Relaxed structures: Pt(111) on La-ended La2SiO5(010) (X1 oxyorthosilicate structure)

The metal film is strained to fit the substrate, and the learned potential PET-MAD placed it. DFT then relaxed the substrate's upper half and the film's two nearest planes, with the rest of the film rigid.

The strained film alone (40 Pt atoms), relaxed in r2SCAN+rVV10:
40
Lattice="7.0313 0 0 2.9526 8.806 0 0 0 35.034" pbc="T T F"
Pt 1.935 0.553 22.409
Pt 6.449 1.434 22.415
Pt 3.93 2.316 22.408
Pt 1.413 3.197 22.412
Pt 5.926 4.077 22.407
Pt 3.41 4.959 22.407
Pt 7.926 5.838 22.407
Pt 5.408 6.718 22.408
Pt 2.889 7.602 22.412
Pt 7.404 8.479 22.405
Pt 3.42 0.694 24.792
Pt 0.903 1.574 24.791
Pt 5.418 2.455 24.794
Pt 2.9 3.334 24.793
Pt 7.415 4.216 24.792
Pt 4.898 5.096 24.793
Pt 2.38 5.975 24.791
Pt 6.895 6.858 24.794
Pt 4.377 7.738 24.793
Pt 8.889 8.619 24.805
Pt 4.896 0.843 27.16
Pt 2.379 1.724 27.16
Pt 6.893 2.604 27.16
Pt 4.376 3.485 27.16
Pt 1.858 4.366 27.16
Pt 6.373 5.246 27.16
Pt 3.855 6.127 27.16
Pt 8.369 7.007 27.16
Pt 5.852 7.888 27.16
Pt 3.335 8.769 27.16
Pt 1.887 0.256 29.427
Pt 6.401 1.137 29.427
Pt 3.884 2.017 29.427
Pt 1.366 2.898 29.427
Pt 5.88 3.778 29.427
Pt 3.363 4.659 29.427
Pt 7.877 5.54 29.427
Pt 5.36 6.42 29.427
Pt 2.843 7.301 29.427
Pt 7.357 8.182 29.427

The substrate's slab alone (16 La, 40 O and 8 Si atoms), relaxed in r2SCAN+rVV10:
64
Lattice="7.0313 0 0 2.9526 8.806 0 0 0 35.034" pbc="T T F"
O 2.617 0.568 5.5
O 3.69 7.233 5.8
O 7.977 7.459 6.141
Si 4.414 8.622 6.276
O 2.102 5.086 6.354
La 6.723 4.484 6.644
Si 2.289 6.706 6.583
O 7.289 0.803 6.786
La 4.588 0.858 6.802
O 4.977 3.192 6.811
O 5.32 8.224 7.728
O 2.571 6.842 8.183
La 3.194 4.381 8.369
O 5.388 5.584 8.367
O 7.787 3.578 8.479
O 3.207 1.915 8.947
Si 5.433 7.104 8.93
La 0.941 1.282 8.968
O 5.58 0.983 9.232
O 6.78 7.083 9.864
O 4.339 7.59 10.015
Si 4.402 1.766 10.079
O 4.752 3.325 10.448
La 6.888 4.609 10.467
O 2.148 5.282 10.501
La 9.002 7.651 10.564
O 0.614 0.857 11.379
O 4.041 0.889 11.376
La 5.482 7.832 12.122
O 8.11 3.354 12.268
La 3.38 4.519 12.341
O 5.646 5.406 12.32
Si 0.895 1.774 12.667
O 3.283 6.984 12.775
O 7.831 7.572 12.915
O 2.147 1.179 13.518
O 6.706 1.792 13.766
Si 9.061 7.005 13.837
O 4.338 3.321 14.171
La 4.503 0.957 14.342
La 6.569 4.299 14.269
O 1.845 5.434 14.259
O 5.835 7.912 15.052
O 9.223 7.978 15.123
La 0.997 0.975 15.729
O 5.126 5.47 15.907
O 7.824 3.319 16.047
La 3.049 4.144 16.075
Si 5.516 6.99 16.335
O 3.269 1.675 16.451
O 5.814 1.266 16.902
O 4.33 7.792 17.196
O 6.694 6.799 17.457
Si 4.403 1.666 17.665
O 2.128 5.362 17.801
La 8.902 7.662 17.831
O 4.443 3.22 18.178
La 6.877 4.27 18.257
O 4.141 0.523 18.777
La 5.298 7.689 19.444
O 5.494 5.557 19.737
O 3.088 7.181 19.732
O 1.265 3.602 19.756
La 3.172 4.736 19.772

The strained film alone (40 Pt atoms), relaxed in r2SCAN+rVV10:
40
Lattice="7.0313 0 0 2.9526 8.806 0 0 0 35.034" pbc="T T F"
Pt 1.453 0.151 21.836
Pt 5.967 1.031 21.836
Pt 3.45 1.912 21.836
Pt 7.964 2.793 21.836
Pt 5.447 3.673 21.836
Pt 2.929 4.554 21.836
Pt 7.443 5.434 21.836
Pt 4.926 6.315 21.836
Pt 9.44 7.196 21.836
Pt 6.923 8.076 21.836
Pt 2.948 0.426 24.219
Pt 7.462 1.307 24.219
Pt 4.945 2.187 24.219
Pt 2.428 3.068 24.219
Pt 6.942 3.949 24.219
Pt 4.425 4.829 24.219
Pt 8.939 5.71 24.219
Pt 6.422 6.59 24.219
Pt 3.904 7.471 24.219
Pt 8.418 8.352 24.219
Pt 4.438 0.712 26.582
Pt 1.921 1.592 26.582
Pt 6.435 2.473 26.582
Pt 3.917 3.354 26.582
Pt 8.431 4.234 26.582
Pt 5.914 5.115 26.582
Pt 3.397 5.995 26.582
Pt 7.911 6.876 26.582
Pt 5.394 7.757 26.582
Pt 9.908 8.637 26.582
Pt 1.428 0.125 28.848
Pt 5.942 1.005 28.848
Pt 3.425 1.886 28.848
Pt 7.939 2.767 28.848
Pt 5.422 3.647 28.848
Pt 2.905 4.528 28.848
Pt 7.419 5.408 28.848
Pt 4.902 6.289 28.848
Pt 9.416 7.17 28.848
Pt 6.898 8.05 28.848
